Relaxed crystal structures

LaLuO2 (R-3m), relaxed in r2SCAN:
{"group": "R-3m", "cell": {"a": 3.396, "c": 18.075}, "sites": [["La", "3a", 0, 0, 0], ["Lu", "3b", 0, 0, 0.5], ["O", "6c", 0, 0, 0.229]]}

LuScRu2 (Fm-3m), relaxed in PBEsol:
{"group": "Fm-3m", "cell": {"a": 6.453}, "sites": [["Lu", "4a", 0, 0, 0], ["Sc", "4b", 0.5, 0.5, 0.5], ["Ru", "8c", 0.25, 0.25, 0.25]]}

LuAgGa2 (Cmcm), relaxed in r2SCAN:
{"group": "Cmcm", "cell": {"a": 4.413, "b": 10.319, "c": 6.537}, "sites": [["Lu", "4c", 0, 0.0888, 0.25], ["Ag", "4c", 0, 0.7972, 0.25], ["Ga", "8f", 0, 0.3822, 0.051]]}

Lu (P63/mmc), no spin, relaxed in r2SCAN:
{"group": "P6_3/mmc", "cell": {"a": 3.504, "c": 5.453}, "sites": [["Lu", "2c", "1/3", "2/3", 0.25]]}
